Relaxed surfaces of GaRh (Pm-3m)

Miller indices refer to the conventional cell with roughly a = 3.0 Å. A slab's termination, or an adsorbate's site, needn't be the most stable one. Unless it was free, the lattice is the bulk crystal's, which may come from another functional.

A (110) slab (7 Ga and 7 Rh atoms), relaxed in r2SCAN:
14
Lattice="3.0029 0 0 0 4.2467 0 0 0 27.08" pbc="T T F"
Ga 0 2.123 7
Rh 1.501 0 7.293
Ga 0 0 9.276
Rh 1.501 2.123 9.379
Rh 1.501 0 11.449
Ga 0 2.123 11.413
Ga 0 0 13.54
Rh 1.501 2.123 13.54
Rh 1.501 0 15.631
Ga 0 2.123 15.667
Rh 1.501 2.123 17.701
Ga 0 0 17.804
Rh 1.501 0 19.787
Ga 0 2.123 20.08

A (100) slab (10 Ga and 10 Rh atoms), relaxed in r2SCAN:
20
Lattice="4.2467 0 0 0 4.2467 0 0 0 29.3543" pbc="T T F"
Ga 0 0 7.414
Rh 2.123 0 8.731
Rh 0 2.123 8.731
Ga 2.123 2.123 10.019
Ga 0 0 10.198
Rh 2.123 0 11.706
Rh 0 2.123 11.706
Ga 2.123 2.123 13.142
Ga 0 0 13.174
Rh 2.123 0 14.677
Rh 0 2.123 14.677
Ga 0 0 16.212
Ga 2.123 2.123 16.18
Rh 2.123 0 17.648
Rh 0 2.123 17.648
Ga 2.123 2.123 19.157
Ga 0 0 19.336
Rh 2.123 0 20.623
Rh 0 2.123 20.623
Ga 2.123 2.123 21.94

A (211) slab (26 Ga and 26 Rh atoms), relaxed in r2SCAN:
52
Lattice="5.2011 0 0 0 8.4934 0 0 0 30.2768" pbc="T T F"
Ga 3.515 0.001 7.268
Rh 0.941 0.002 7.463
Ga 1.679 2.227 8.261
Ga 1.679 6.273 8.266
Rh 4.247 2.067 8.527
Rh 4.249 6.428 8.53
Ga 5.16 4.247 9.283
Rh 2.529 4.249 9.604
Ga 5.154 0.001 9.686
Rh 2.547 0.001 9.786
Ga 3.424 2.156 10.842
Ga 3.423 6.341 10.846
Rh 0.829 2.157 10.894
Rh 0.829 6.339 10.9
Ga 1.708 4.248 12.014
Ga 1.686 0 12.097
Rh 4.316 0 12.128
Rh 4.304 4.249 12.129
Rh 2.581 2.122 13.319
Ga 5.188 2.131 13.285
Rh 2.576 6.371 13.324
Ga 5.183 6.364 13.299
Rh 0.859 0 14.549
Rh 0.874 4.247 14.533
Ga 3.464 4.249 14.515
Ga 3.457 8.491 14.529
Ga 1.744 2.125 15.748
Rh 4.342 2.124 15.728
Rh 4.327 6.369 15.743
Ga 1.737 6.368 15.762
Rh 2.62 0.001 16.958
Rh 2.625 4.245 16.953
Ga 0.018 4.253 16.978
Ga 0.013 8.485 16.991
Rh 0.885 2.124 18.149
Rh 0.897 6.367 18.148
Ga 3.515 2.123 18.179
Ga 3.493 6.369 18.263
Ga 1.778 4.276 19.431
Rh 4.373 4.278 19.377
Ga 1.777 8.461 19.435
Rh 4.372 8.459 19.382
Rh 2.654 2.122 20.491
Ga 0.047 2.122 20.591
Rh 2.672 6.368 20.673
Ga 0.041 6.37 20.994
Rh 0.952 4.188 21.747
Rh 0.954 0.056 21.75
Ga 3.522 4.344 22.011
Ga 3.522 8.389 22.016
Rh 4.26 2.121 22.814
Ga 1.686 2.123 23.009

A (210) slab (24 Ga and 24 Rh atoms), relaxed in r2SCAN:
48
Lattice="6.0057 0 0 0 6.7146 0 0 0 30.455" pbc="T T F"
Ga 0 0.232 7.34
Rh 1.509 2.062 8.061
Rh 4.497 2.062 8.061
Ga 0 3.999 8.335
Ga 3.003 4.071 8.328
Rh 1.488 5.917 9.162
Rh 4.518 5.917 9.162
Ga 3.003 1.207 9.799
Ga 0 1.322 9.899
Rh 1.511 3.335 10.623
Rh 4.495 3.335 10.623
Ga 0 5.333 11.131
Ga 3.003 5.335 11.163
Rh 1.504 0.632 11.889
Rh 4.502 0.632 11.889
Ga 0 2.668 12.54
Ga 3.003 2.656 12.533
Rh 1.497 4.692 13.238
Rh 4.508 4.692 13.238
Ga 0 6.701 13.873
Ga 3.003 6.701 13.879
Rh 1.501 2.006 14.562
Rh 4.504 2.006 14.562
Ga 0 4.028 15.232
Ga 3.003 4.029 15.223
Rh 1.501 6.051 15.893
Rh 4.504 6.051 15.893
Ga 0 1.356 16.576
Ga 3.003 1.357 16.582
Rh 1.505 3.365 17.217
Rh 4.5 3.365 17.217
Ga 0 5.401 17.922
Ga 3.003 5.39 17.915
Rh 1.499 0.711 18.566
Rh 4.507 0.711 18.566
Ga 0 2.723 19.292
Ga 3.003 2.725 19.324
Rh 1.492 4.722 19.832
Rh 4.513 4.722 19.832
Ga 3.003 0.021 20.556
Ga 0 0.136 20.656
Rh 1.515 2.141 21.293
Rh 4.491 2.141 21.293
Ga 0 3.987 22.127
Ga 3.003 4.058 22.12
Rh 1.494 5.996 22.394
Rh 4.512 5.996 22.394
Ga 3.003 1.111 23.115
